Relaxed structures from a DFT study of rutile TiO2; (101) film at -2% biaxial strain

They can include metastable forms, forms that only their symmetry keeps from distorting, and reference structures, such as a clean host or a free molecule. Many lattices were held, and may come from another functional. Learned potentials proposed many of the starting structures, and made any amorphous part.

A crystal, started in the rutile structure (TiO2), relaxed in PBEsol while clamped as a (101) film:
{"group": "P2_1/c", "cell": {"a": 2.953, "b": 4.501, "c": 5.344, "beta": 121.69}, "sites": [["O", "4e", 0.3117, 0.1994, 0.8069], ["Ti", "2a", 0, 0, 0]]}

A crystal, started in the rutile structure (TiO2), relaxed in r2SCAN+rVV10 while clamped as a (101) film:
{"group": "P2_1/c", "cell": {"a": 2.965, "b": 4.492, "c": 5.342, "beta": 121.83}, "sites": [["O", "4e", 0.3117, 0.1996, 0.8071], ["Ti", "2a", 0, 0, 0]]}

A crystal, started in the rutile structure (TiO2), relaxed in LDA while clamped as a (101) film:
{"group": "P2_1/c", "cell": {"a": 2.933, "b": 4.46, "c": 5.299, "beta": 121.67}, "sites": [["O", "4e", 0.3128, 0.2006, 0.8075], ["Ti", "2a", 0, 0, 0]]}
